Relaxed structures from a DFT study of Mo at the coincidence interface of Ru(0001) with two sheets of graphene

They can include metastable forms and reference structures, such as a clean host or a free molecule. Learned potentials proposed many of the starting structures, and made any amorphous part.

A periodic cell (MoRu95), relaxed in r2SCAN+rVV10:
96
Lattice="10.7872 0 0 -5.3936 9.342 0 0 0 12.7525" pbc="T T T"
Mo -0.003 1.556 1.062
Ru 2.709 1.562 1.061
Ru 5.391 1.554 1.061
Ru 8.073 1.562 1.062
Ru -1.363 3.901 1.061
Ru 1.359 3.901 1.061
Ru 4.041 3.89 1.061
Ru 6.742 3.89 1.062
Ru -2.697 6.228 1.061
Ru -0.002 6.224 1.061
Ru 2.692 6.228 1.061
Ru 5.392 6.23 1.061
Ru -4.045 8.547 1.061
Ru 4.041 8.547 1.062
Ru -1.353 8.564 1.062
Ru 1.348 8.564 1.061
Ru 1.354 0.774 3.191
Ru 4.043 0.778 3.19
Ru 6.74 0.778 3.19
Ru 9.429 0.773 3.191
Ru -0.002 3.123 3.191
Ru 2.692 3.112 3.186
Ru 5.391 3.113 3.186
Ru 8.091 3.112 3.186
Ru -1.35 5.449 3.19
Ru 1.346 5.449 3.19
Ru 4.043 5.45 3.186
Ru 6.74 5.45 3.186
Ru -2.699 7.785 3.19
Ru -0.002 7.785 3.187
Ru 2.695 7.785 3.19
Ru 5.392 7.787 3.187
Ru -0.002 1.557 5.307
Ru 2.697 1.561 5.319
Ru 5.392 1.557 5.314
Ru 8.086 1.561 5.319
Ru -1.355 3.891 5.318
Ru 1.352 3.891 5.319
Ru 4.044 3.892 5.311
Ru 6.74 3.892 5.311
Ru -2.7 6.227 5.314
Ru -0.002 6.228 5.314
Ru 2.695 6.227 5.314
Ru 5.392 6.227 5.311
Ru -4.05 8.559 5.319
Ru -1.35 8.563 5.313
Ru 1.346 8.563 5.313
Ru 4.046 8.559 5.319
Ru 1.346 0.779 7.437
Ru 4.045 0.778 7.437
Ru 6.738 0.778 7.438
Ru 9.437 0.779 7.437
Ru -0.002 3.114 7.437
Ru 2.694 3.114 7.437
Ru 5.392 3.115 7.437
Ru 8.089 3.114 7.437
Ru 4.043 5.449 7.437
Ru 6.74 5.449 7.437
Ru -1.351 5.451 7.437
Ru 1.347 5.451 7.437
Ru -2.697 7.784 7.437
Ru -0.002 7.785 7.437
Ru 2.693 7.784 7.437
Ru 5.391 7.785 7.437
Ru -0.002 1.557 9.568
Ru 2.697 1.561 9.556
Ru 5.391 1.557 9.561
Ru 8.086 1.561 9.556
Ru -1.356 3.891 9.557
Ru 1.352 3.891 9.557
Ru 4.044 3.892 9.564
Ru 6.74 3.892 9.564
Ru -2.699 6.227 9.561
Ru -0.002 6.228 9.562
Ru 2.695 6.227 9.562
Ru 5.392 6.227 9.563
Ru -4.051 8.558 9.556
Ru -1.35 8.563 9.562
Ru 1.346 8.563 9.562
Ru 4.046 8.559 9.556
Ru 1.354 0.774 11.683
Ru 4.043 0.778 11.684
Ru 6.74 0.778 11.685
Ru 9.429 0.773 11.683
Ru -0.002 3.123 11.684
Ru 2.692 3.112 11.688
Ru 5.391 3.113 11.689
Ru 8.091 3.112 11.688
Ru -1.35 5.449 11.685
Ru 1.346 5.449 11.685
Ru 4.043 5.45 11.689
Ru 6.74 5.45 11.689
Ru -2.699 7.785 11.685
Ru -0.002 7.785 11.688
Ru 2.695 7.785 11.685
Ru 5.391 7.787 11.688

A periodic cell (MoRu96), relaxed in r2SCAN+rVV10:
97
Lattice="10.7872 0 0 -5.3936 9.342 0 0 0 12.7525" pbc="T T T"
Mo 1.355 0.768 0.148
Ru 5.461 1.512 1.065
Ru 8.033 1.51 1.065
Ru 1.355 3.845 1.077
Ru -1.347 3.944 1.065
Ru 4.055 3.944 1.064
Ru 6.747 3.877 1.065
Ru -2.637 6.174 1.065
Ru 0 6.207 1.07
Ru 2.707 6.207 1.069
Ru 5.344 6.175 1.065
Ru -1.372 8.563 1.077
Ru 1.354 8.554 1.07
Ru 4.078 8.564 1.079
Ru -0.327 1.729 1.315
Ru 3.035 1.731 1.316
Ru -4.04 8.169 1.312
Ru 1.353 0.762 3.18
Ru 6.748 0.754 3.22
Ru 5.409 3.105 3.195
Ru 8.084 3.105 3.195
Ru -1.336 5.436 3.218
Ru 1.353 5.434 3.204
Ru 4.044 5.437 3.22
Ru 6.747 5.42 3.196
Ru 0.005 7.769 3.203
Ru 2.701 7.769 3.204
Ru 4.105 0.72 3.286
Ru 9.388 0.72 3.286
Ru 0.014 3.166 3.284
Ru 2.692 3.166 3.284
Ru -2.63 7.742 3.284
Ru 5.336 7.743 3.284
Ru 0.009 1.537 5.325
Ru 2.698 1.538 5.326
Ru 5.422 1.556 5.327
Ru 8.073 1.556 5.327
Ru -1.367 3.889 5.327
Ru 1.354 3.901 5.336
Ru 4.075 3.888 5.327
Ru 6.748 3.876 5.327
Ru -2.691 6.184 5.327
Ru 0.01 6.215 5.329
Ru 2.696 6.215 5.328
Ru 5.399 6.184 5.327
Ru -1.321 8.533 5.336
Ru 1.353 8.54 5.329
Ru 4.029 8.533 5.337
Ru -4.04 8.553 5.326
Ru 4.093 0.739 7.385
Ru 9.401 0.739 7.386
Ru 6.748 0.755 7.44
Ru 0.004 3.147 7.387
Ru 2.701 3.146 7.387
Ru -1.337 5.436 7.44
Ru 1.353 5.437 7.446
Ru 4.045 5.436 7.441
Ru -2.651 7.743 7.388
Ru 5.358 7.744 7.387
Ru 0.008 7.767 7.446
Ru 2.698 7.767 7.446
Ru 1.354 0.762 7.471
Ru 5.409 3.104 7.454
Ru 8.086 3.104 7.455
Ru 6.747 5.422 7.454
Ru -0.25 1.686 9.375
Ru 2.957 1.685 9.376
Ru -4.04 8.257 9.378
Ru 5.432 1.525 9.567
Ru 8.062 1.525 9.568
Ru -1.346 3.912 9.568
Ru 1.354 3.863 9.564
Ru 4.053 3.912 9.568
Ru 6.747 3.877 9.591
Ru -2.662 6.19 9.568
Ru 0.005 6.21 9.583
Ru 2.703 6.21 9.583
Ru 5.37 6.191 9.568
Ru 1.354 8.548 9.583
Ru -1.355 8.555 9.564
Ru 4.063 8.554 9.563
Ru 1.353 0.766 10.731
Ru 4.055 0.772 11.693
Ru 6.747 0.76 11.69
Ru 9.44 0.771 11.691
Ru -0.005 3.095 11.692
Ru 2.711 3.096 11.691
Ru 5.392 3.094 11.7
Ru 8.101 3.095 11.701
Ru -1.343 5.433 11.691
Ru 1.353 5.421 11.7
Ru 4.051 5.433 11.691
Ru 6.747 5.441 11.701
Ru -2.698 7.762 11.693
Ru -0.008 7.775 11.701
Ru 2.713 7.775 11.7
Ru 5.404 7.762 11.692

A periodic cell (C64MoRu90), relaxed in r2SCAN+rVV10 with the first 45 atoms held:
155
Lattice="9.4387 2.3355 0 -6.7419 7.0064 0 -5.3935 1.557 21.6788" pbc="T T T"
C 0.652 2.34 15.32
C -6.762 7.011 15.32
C -4.403 7.597 15.32
C -5.752 7.985 15.275
C -1.706 1.754 15.358
C -3.054 2.145 15.386
C -0.696 2.728 15.373
C 3.01 2.925 15.358
C 1.661 3.314 15.373
C -3.391 3.509 15.397
C 5.372 3.507 15.397
C -4.739 3.899 15.386
C 4.023 3.898 15.386
C -5.076 5.262 15.358
C 3.686 5.261 15.397
C -6.424 5.65 15.373
C -4.065 6.236 15.373
C -8.11 7.398 15.373
C -3.393 8.57 15.373
C -1.033 4.089 15.487
C -2.381 4.481 15.474
C 1.326 4.673 15.488
C 2.339 5.649 15.474
C -2.72 5.847 15.488
C 2.005 7.013 15.487
C -2.046 8.182 15.487
C 0.319 8.764 15.488
C -1.033 9.153 15.474
C -0.021 5.062 15.56
C -0.358 6.428 15.624
C -1.71 6.819 15.56
C 0.657 7.403 15.56
Ru -3.054 1.765 18.671
Ru -7.096 4.091 18.667
Ru -4.411 4.089 18.671
Ru -1.71 4.089 18.667
Ru 1.001 4.087 18.668
Ru 3.694 4.088 18.671
Ru -8.449 6.44 18.668
Ru -5.756 6.429 18.675
Ru -3.065 6.421 18.668
Ru -0.358 6.428 18.653
Ru -7.097 8.766 18.675
Ru -4.402 8.759 18.675
Ru -1.707 8.768 18.667
Ru -0.359 0.201 1.168
Ru -1.709 2.536 1.169
Ru 0.989 2.536 1.169
Ru 3.687 2.538 1.168
Ru 6.381 2.538 1.163
Ru -3.056 4.87 1.163
Ru -0.361 4.874 1.165
Ru 2.339 4.873 1.162
Ru 5.034 4.872 1.159
Ru -4.404 7.208 1.169
Ru -1.705 7.209 1.165
Ru 0.989 7.205 1.165
Ru 3.687 7.206 1.168
Ru 0.989 0.98 3.313
Ru -3.057 3.314 3.299
Ru -0.364 3.314 3.291
Ru 2.341 3.317 3.289
Ru 5.034 3.317 3.299
Ru 7.728 3.317 3.289
Ru -4.404 5.646 3.288
Ru 0.99 5.648 3.295
Ru -1.709 5.651 3.296
Ru 3.688 5.65 3.299
Ru -3.054 7.991 3.291
Ru -0.358 7.987 3.296
Ru 2.341 7.982 3.291
Ru -1.705 2.531 5.435
Ru 0.991 2.547 5.431
Ru 3.679 2.535 5.435
Ru 6.382 2.54 5.431
Ru -3.06 4.87 5.431
Ru -0.363 4.869 5.429
Ru 2.34 4.87 5.431
Ru 5.034 4.871 5.431
Ru -7.113 7.204 5.431
Ru -4.397 7.199 5.432
Ru -1.709 7.211 5.429
Ru 0.993 7.206 5.428
Ru 3.688 7.213 5.435
Ru -1.721 0.984 7.565
Ru -3.04 3.313 7.565
Ru -0.375 3.322 7.558
Ru 2.349 3.322 7.565
Ru 5.024 3.299 7.565
Ru -4.405 5.635 7.566
Ru 0.988 5.642 7.574
Ru -1.714 5.653 7.574
Ru 3.677 5.665 7.566
Mo -5.753 7.985 7.584
Ru -3.042 7.994 7.559
Ru -0.354 7.987 7.573
Ru 2.337 7.967 7.559
Ru 0.964 2.556 9.618
Ru -3.066 4.875 9.624
Ru -0.371 4.885 9.587
Ru 2.336 4.86 9.624
Ru 5.033 4.871 9.572
Ru -7.109 7.174 9.619
Ru -4.374 7.216 9.618
Ru -1.69 7.208 9.587
Ru 0.98 7.189 9.586
Ru -0.351 9.546 9.624
Ru -1.71 2.542 9.659
Ru 3.69 2.534 9.659
Ru -5.759 4.866 9.659
C -4.404 2.533 11.796
C -1.71 1.759 11.87
C 0.656 2.364 11.881
C 3.017 2.922 11.871
C -3.379 3.518 11.896
C 5.375 3.488 11.898
C -5.082 5.254 11.878
C 3.669 5.265 11.899
C -5.418 6.619 11.86
C -6.788 7 11.887
C -4.384 7.577 11.886
C -7.101 8.374 11.852
C -4.739 8.954 11.853
C -2.021 3.132 11.967
C -6.114 4.298 11.975
C 2.653 4.306 11.959
C -3.701 4.878 11.961
C -9.468 7.758 11.959
C -2.38 9.512 11.971
C 0.322 3.717 12.207
C -7.792 6.034 12.212
C -3.045 7.19 12.21
C -1.019 4.102 12.263
C 1.324 4.687 12.284
C -2.707 5.838 12.284
C 1.984 7.016 12.27
C -2.041 8.159 12.265
C 0.306 8.753 12.284
C -1.367 5.449 12.475
C 0.991 6.04 12.477
C -0.7 7.787 12.475
C -0.359 6.425 12.593
Ru -4.404 2.535 20.721
Ru -1.708 2.539 20.713
Ru -5.755 4.869 20.713
Ru -3.056 4.87 20.71
Ru -0.359 4.872 20.706
Ru 2.339 4.872 20.71
Ru -9.798 7.207 20.71
Ru -7.103 7.206 20.713
Ru -4.402 7.204 20.713
Ru -1.706 7.206 20.706
Ru 0.988 7.206 20.706
Ru -5.751 9.544 20.713
Ru -3.052 9.541 20.713

A periodic cell (C64MoRu90), relaxed in r2SCAN+rVV10 with the first 45 atoms held:
155
Lattice="9.4387 2.3355 0 -6.7419 7.0064 0 -5.3935 1.557 21.6788" pbc="T T T"
C 0.652 2.34 15.32
C -6.762 7.011 15.32
C -4.403 7.597 15.32
C -5.752 7.985 15.275
C -1.706 1.754 15.358
C -3.054 2.145 15.386
C -0.696 2.728 15.373
C 3.01 2.925 15.358
C 1.661 3.314 15.373
C -3.391 3.509 15.397
C 5.372 3.507 15.397
C -4.739 3.899 15.386
C 4.023 3.898 15.386
C -5.076 5.262 15.358
C 3.686 5.261 15.397
C -6.424 5.65 15.373
C -4.065 6.236 15.373
C -8.11 7.398 15.373
C -3.393 8.57 15.373
C -1.033 4.089 15.487
C -2.381 4.481 15.474
C 1.326 4.673 15.488
C 2.339 5.649 15.474
C -2.72 5.847 15.488
C 2.005 7.013 15.487
C -2.046 8.182 15.487
C 0.319 8.764 15.488
C -1.033 9.153 15.474
C -0.021 5.062 15.56
C -0.358 6.428 15.624
C -1.71 6.819 15.56
C 0.657 7.403 15.56
Ru -3.054 1.765 18.671
Ru -7.096 4.091 18.667
Ru -4.411 4.089 18.671
Ru -1.71 4.089 18.667
Ru 1.001 4.087 18.668
Ru 3.694 4.088 18.671
Ru -8.449 6.44 18.668
Ru -5.756 6.429 18.675
Ru -3.065 6.421 18.668
Ru -0.358 6.428 18.653
Ru -7.097 8.766 18.675
Ru -4.402 8.759 18.675
Ru -1.707 8.768 18.667
Ru -0.358 0.2 1.167
Ru -1.71 2.536 1.171
Ru 0.99 2.536 1.166
Ru 3.686 2.536 1.166
Ru 6.382 2.537 1.166
Ru -3.056 4.871 1.168
Ru -0.361 4.872 1.171
Ru 2.337 4.872 1.163
Ru 5.033 4.872 1.163
Ru -4.405 7.209 1.166
Ru -1.706 7.209 1.166
Ru 0.989 7.206 1.168
Ru 3.686 7.206 1.169
Ru 0.987 0.981 3.303
Ru -3.058 3.314 3.311
Ru -0.359 3.317 3.293
Ru 2.339 3.316 3.295
Ru 5.036 3.312 3.294
Ru 7.727 3.31 3.29
Ru -4.408 5.649 3.29
Ru -1.705 5.649 3.292
Ru 0.989 5.651 3.299
Ru 3.684 5.652 3.294
Ru -3.058 7.985 3.298
Ru -0.36 7.987 3.299
Ru 2.338 7.984 3.299
Ru -1.704 2.528 5.435
Ru 0.99 2.54 5.429
Ru 3.687 2.536 5.436
Ru 6.381 2.546 5.435
Ru -3.059 4.88 5.435
Ru -0.368 4.865 5.431
Ru 2.339 4.869 5.433
Ru 5.023 4.865 5.436
Ru -7.108 7.206 5.431
Ru -4.409 7.202 5.43
Ru -1.71 7.207 5.43
Ru 0.989 7.208 5.433
Ru 3.694 7.198 5.436
Ru -5.758 7.988 7.546
Ru -1.709 0.961 7.573
Mo -3.052 3.315 7.596
Ru -0.356 3.317 7.564
Ru 2.337 3.311 7.568
Ru 5.028 3.291 7.572
Ru 0.983 5.642 7.575
Ru -4.418 5.658 7.571
Ru -1.697 5.656 7.577
Ru 3.666 5.66 7.573
Ru -3.059 7.984 7.56
Ru -0.36 7.995 7.578
Ru 2.348 7.973 7.561
Ru 0.967 2.529 9.609
Ru 2.323 4.848 9.623
Ru -3.066 4.896 9.635
Ru -0.374 4.878 9.592
Ru 5.011 4.857 9.6
Ru -7.085 7.173 9.61
Ru -4.395 7.231 9.61
Ru -1.692 7.212 9.59
Ru 0.983 7.19 9.584
Ru -0.342 9.556 9.632
Ru -1.7 2.536 9.672
Ru 3.69 2.53 9.659
Ru -5.751 4.845 9.661
C -4.401 2.515 11.838
C -1.705 1.739 11.892
C 0.661 2.346 11.88
C 3.022 2.903 11.887
C -3.377 3.497 11.918
C 5.378 3.47 11.91
C -5.078 5.233 11.894
C 3.676 5.244 11.938
C -5.415 6.598 11.854
C -6.787 6.979 11.881
C -4.38 7.556 11.875
C -7.098 8.354 11.861
C -4.734 8.935 11.855
C -2.018 3.11 11.975
C -6.109 4.277 11.999
C 2.659 4.285 11.985
C -3.7 4.855 11.986
C -9.463 7.738 11.966
C -2.376 9.493 11.974
C 0.327 3.697 12.212
C -7.789 6.013 12.216
C -3.04 7.169 12.199
C -1.013 4.081 12.264
C 1.329 4.667 12.297
C -2.703 5.816 12.285
C 1.988 6.996 12.282
C -2.037 8.137 12.256
C 0.309 8.731 12.289
C -1.363 5.428 12.474
C 0.995 6.02 12.488
C -0.696 7.766 12.474
C -0.355 6.405 12.592
Ru -4.404 2.535 20.716
Ru -1.708 2.539 20.713
Ru -5.755 4.869 20.714
Ru -3.056 4.869 20.711
Ru -0.359 4.873 20.707
Ru 2.339 4.872 20.711
Ru -9.799 7.207 20.712
Ru -7.103 7.206 20.713
Ru -4.403 7.204 20.713
Ru -1.706 7.205 20.707
Ru 0.988 7.206 20.711
Ru -5.751 9.544 20.713
Ru -3.052 9.54 20.713

A periodic cell (C64MoRu90), relaxed in r2SCAN+rVV10 with the first 45 atoms held:
155
Lattice="9.4387 2.3355 0 -6.7419 7.0064 0 -5.3935 1.557 21.6788" pbc="T T T"
C 0.652 2.34 15.32
C -6.762 7.011 15.32
C -4.403 7.597 15.32
C -5.752 7.985 15.275
C -1.706 1.754 15.358
C -3.054 2.145 15.386
C -0.696 2.728 15.373
C 3.01 2.925 15.358
C 1.661 3.314 15.373
C -3.391 3.509 15.397
C 5.372 3.507 15.397
C -4.739 3.899 15.386
C 4.023 3.898 15.386
C -5.076 5.262 15.358
C 3.686 5.261 15.397
C -6.424 5.65 15.373
C -4.065 6.236 15.373
C -8.11 7.398 15.373
C -3.393 8.57 15.373
C -1.033 4.089 15.487
C -2.381 4.481 15.474
C 1.326 4.673 15.488
C 2.339 5.649 15.474
C -2.72 5.847 15.488
C 2.005 7.013 15.487
C -2.046 8.182 15.487
C 0.319 8.764 15.488
C -1.033 9.153 15.474
C -0.021 5.062 15.56
C -0.358 6.428 15.624
C -1.71 6.819 15.56
C 0.657 7.403 15.56
Ru -3.054 1.765 18.671
Ru -7.096 4.091 18.667
Ru -4.411 4.089 18.671
Ru -1.71 4.089 18.667
Ru 1.001 4.087 18.668
Ru 3.694 4.088 18.671
Ru -8.449 6.44 18.668
Ru -5.756 6.429 18.675
Ru -3.065 6.421 18.668
Ru -0.358 6.428 18.653
Ru -7.097 8.766 18.675
Ru -4.402 8.759 18.675
Ru -1.707 8.768 18.667
Ru -0.358 0.201 1.171
Ru -1.708 2.537 1.169
Ru 0.989 2.537 1.169
Ru 3.686 2.538 1.166
Ru 6.383 2.538 1.167
Ru -3.056 4.872 1.163
Ru -0.359 4.874 1.166
Ru 2.339 4.873 1.165
Ru 5.035 4.872 1.161
Ru -4.402 7.208 1.165
Ru -1.706 7.207 1.166
Ru 0.991 7.207 1.169
Ru 3.689 7.206 1.166
Ru 0.993 0.983 3.297
Ru -3.06 3.315 3.292
Ru -0.355 3.315 3.292
Ru 2.338 3.317 3.296
Ru 5.034 3.319 3.292
Ru 7.731 3.314 3.308
Ru -1.707 5.648 3.297
Ru 3.689 5.648 3.3
Ru -4.402 5.652 3.295
Ru 0.993 5.651 3.298
Ru -3.053 7.988 3.298
Ru -0.356 7.983 3.293
Ru 2.339 7.982 3.292
Ru -1.709 2.545 5.434
Ru 0.985 2.535 5.431
Ru 3.688 2.541 5.435
Ru 6.374 2.534 5.435
Ru -3.061 4.868 5.432
Ru -0.357 4.87 5.43
Ru 2.342 4.869 5.435
Ru 5.042 4.866 5.434
Ru -7.095 7.201 5.43
Ru -4.402 7.206 5.429
Ru -1.705 7.205 5.431
Ru 0.993 7.215 5.43
Ru 3.689 7.205 5.435
Ru -5.737 7.988 7.548
Mo -1.705 0.973 7.596
Ru -3.056 3.323 7.569
Ru -0.353 3.318 7.561
Ru 2.33 3.307 7.566
Ru 5.021 3.313 7.572
Ru -1.71 5.643 7.577
Ru -4.405 5.655 7.567
Ru 0.994 5.654 7.575
Ru 3.689 5.652 7.569
Ru -3.047 7.989 7.56
Ru -0.356 7.974 7.577
Ru 2.342 7.962 7.562
Ru 0.957 2.531 9.61
Ru 2.337 4.849 9.621
Ru -3.067 4.887 9.624
Ru -0.361 4.885 9.587
Ru 5.042 4.868 9.587
Ru -7.067 7.17 9.618
Ru -4.38 7.225 9.609
Ru -1.694 7.199 9.588
Ru 0.987 7.2 9.593
Ru -0.351 9.541 9.645
Ru 3.693 2.533 9.657
Ru -1.713 2.562 9.66
Ru -5.748 4.849 9.661
C -4.404 2.53 11.813
C -7.102 8.37 11.849
C -4.738 8.95 11.845
C -1.71 1.758 11.882
C 0.656 2.363 11.867
C 3.017 2.917 11.87
C -3.379 3.512 11.944
C 5.375 3.484 11.896
C 2.65 4.301 11.95
C -5.081 5.249 11.897
C 3.669 5.26 11.9
C -5.419 6.613 11.869
C -6.788 6.996 11.889
C -4.383 7.57 11.879
C -2.025 3.125 12.02
C -6.114 4.293 11.977
C -3.703 4.871 11.996
C -9.467 7.755 11.957
C -2.381 9.507 11.966
C 0.321 3.713 12.213
C -7.794 6.029 12.205
C -3.045 7.186 12.213
C -1.021 4.094 12.294
C 1.322 4.682 12.283
C -2.708 5.833 12.305
C 1.982 7.011 12.265
C -2.043 8.154 12.264
C 0.303 8.747 12.277
C -1.369 5.444 12.492
C 0.99 6.035 12.478
C -0.701 7.783 12.473
C -0.36 6.421 12.594
Ru -4.404 2.536 20.717
Ru -1.708 2.539 20.713
Ru -5.755 4.869 20.713
Ru -3.055 4.87 20.711
Ru -0.358 4.873 20.707
Ru 2.34 4.871 20.715
Ru -9.798 7.207 20.711
Ru -7.103 7.207 20.713
Ru -4.402 7.204 20.713
Ru -1.705 7.205 20.706
Ru 0.988 7.206 20.707
Ru -5.75 9.544 20.713
Ru -3.052 9.541 20.713

A periodic cell (C64MoRu90), relaxed in r2SCAN+rVV10 with the first 45 atoms held:
155
Lattice="9.4387 2.3355 0 -6.7419 7.0064 0 -5.3935 1.557 21.6788" pbc="T T T"
C 0.652 2.34 15.32
C -6.762 7.011 15.32
C -4.403 7.597 15.32
C -5.752 7.985 15.275
C -1.706 1.754 15.358
C -3.054 2.145 15.386
C -0.696 2.728 15.373
C 3.01 2.925 15.358
C 1.661 3.314 15.373
C -3.391 3.509 15.397
C 5.372 3.507 15.397
C -4.739 3.899 15.386
C 4.023 3.898 15.386
C -5.076 5.262 15.358
C 3.686 5.261 15.397
C -6.424 5.65 15.373
C -4.065 6.236 15.373
C -8.11 7.398 15.373
C -3.393 8.57 15.373
C -1.033 4.089 15.487
C -2.381 4.481 15.474
C 1.326 4.673 15.488
C 2.339 5.649 15.474
C -2.72 5.847 15.488
C 2.005 7.013 15.487
C -2.046 8.182 15.487
C 0.319 8.764 15.488
C -1.033 9.153 15.474
C -0.021 5.062 15.56
C -0.358 6.428 15.624
C -1.71 6.819 15.56
C 0.657 7.403 15.56
Ru -3.054 1.765 18.671
Ru -7.096 4.091 18.667
Ru -4.411 4.089 18.671
Ru -1.71 4.089 18.667
Ru 1.001 4.087 18.668
Ru 3.694 4.088 18.671
Ru -8.449 6.44 18.668
Ru -5.756 6.429 18.675
Ru -3.065 6.421 18.668
Ru -0.358 6.428 18.653
Ru -7.097 8.766 18.675
Ru -4.402 8.759 18.675
Ru -1.707 8.768 18.667
Ru -0.358 0.202 1.168
Ru -1.708 2.538 1.169
Ru 0.991 2.537 1.166
Ru 3.687 2.54 1.166
Ru 6.384 2.539 1.163
Ru -3.055 4.872 1.168
Ru -0.359 4.873 1.171
Ru 2.341 4.873 1.163
Ru 5.035 4.872 1.158
Ru -4.403 7.208 1.169
Ru -1.705 7.21 1.171
Ru 0.991 7.207 1.169
Ru 3.687 7.207 1.167
Ru 0.991 0.98 3.304
Ru -3.053 3.313 3.294
Ru -0.359 3.311 3.291
Ru 2.339 3.32 3.295
Ru 5.036 3.315 3.299
Ru 7.732 3.316 3.296
Ru -4.403 5.654 3.291
Ru -1.706 5.651 3.31
Ru 0.995 5.654 3.292
Ru 3.691 5.65 3.298
Ru -3.059 7.989 3.291
Ru -0.354 7.989 3.293
Ru 2.34 7.988 3.299
Ru -1.709 2.544 5.435
Ru 0.991 2.541 5.43
Ru 3.685 2.541 5.434
Ru 6.385 2.54 5.434
Ru -3.065 4.867 5.434
Ru -0.348 4.866 5.432
Ru 2.342 4.874 5.433
Ru 5.038 4.871 5.432
Ru -7.103 7.21 5.431
Ru -4.395 7.202 5.43
Ru -1.706 7.221 5.429
Ru 0.985 7.205 5.43
Ru 3.692 7.206 5.435
Ru -5.743 7.981 7.545
Ru -1.704 0.989 7.568
Ru -3.047 3.302 7.57
Ru -0.366 3.298 7.566
Ru 2.335 3.319 7.567
Ru 5.031 3.302 7.569
Ru -4.416 5.663 7.572
Mo -1.706 5.654 7.6
Ru 1.004 5.655 7.582
Ru 3.687 5.658 7.569
Ru -3.064 8.001 7.565
Ru -0.341 7.994 7.581
Ru 2.337 7.977 7.558
Ru 0.971 2.532 9.605
Ru -3.092 4.873 9.626
Ru -0.359 4.877 9.605
Ru 2.343 4.854 9.622
Ru 5.029 4.867 9.586
Ru -7.085 7.182 9.603
Ru -4.382 7.229 9.614
Ru -1.688 7.223 9.602
Ru 0.981 7.194 9.595
Ru -0.337 9.556 9.623
Ru 3.695 2.547 9.655
Ru -1.718 2.559 9.666
Ru -5.762 4.851 9.659
C -4.396 2.534 11.824
C -5.409 6.619 11.849
C -7.093 8.377 11.833
C -4.728 8.956 11.848
C -1.702 1.761 11.871
C 0.666 2.368 11.865
C 3.028 2.922 11.887
C -3.373 3.519 11.93
C 5.383 3.49 11.922
C -5.072 5.254 11.892
C 3.679 5.265 11.919
C -6.782 7 11.861
C -4.373 7.576 11.874
C -2.013 3.134 11.975
C -6.105 4.298 11.981
C 2.663 4.306 11.975
C -3.695 4.876 11.995
C -9.459 7.76 11.97
C -2.371 9.514 11.994
C 0.332 3.718 12.208
C -7.785 6.035 12.204
C -3.035 7.191 12.214
C -1.008 4.104 12.264
C 1.334 4.687 12.293
C -2.698 5.838 12.295
C 1.992 7.018 12.268
C -2.034 8.161 12.279
C 0.314 8.754 12.288
C -1.357 5.45 12.478
C 1 6.041 12.48
C -0.691 7.789 12.482
C -0.349 6.427 12.594
Ru -4.403 2.536 20.717
Ru -1.707 2.539 20.714
Ru -5.754 4.87 20.714
Ru -3.055 4.87 20.711
Ru -0.358 4.873 20.706
Ru 2.34 4.872 20.71
Ru -9.798 7.208 20.711
Ru -7.102 7.207 20.716
Ru -4.402 7.205 20.713
Ru -1.705 7.206 20.706
Ru 0.989 7.207 20.707
Ru -5.75 9.544 20.713
Ru -3.052 9.541 20.713
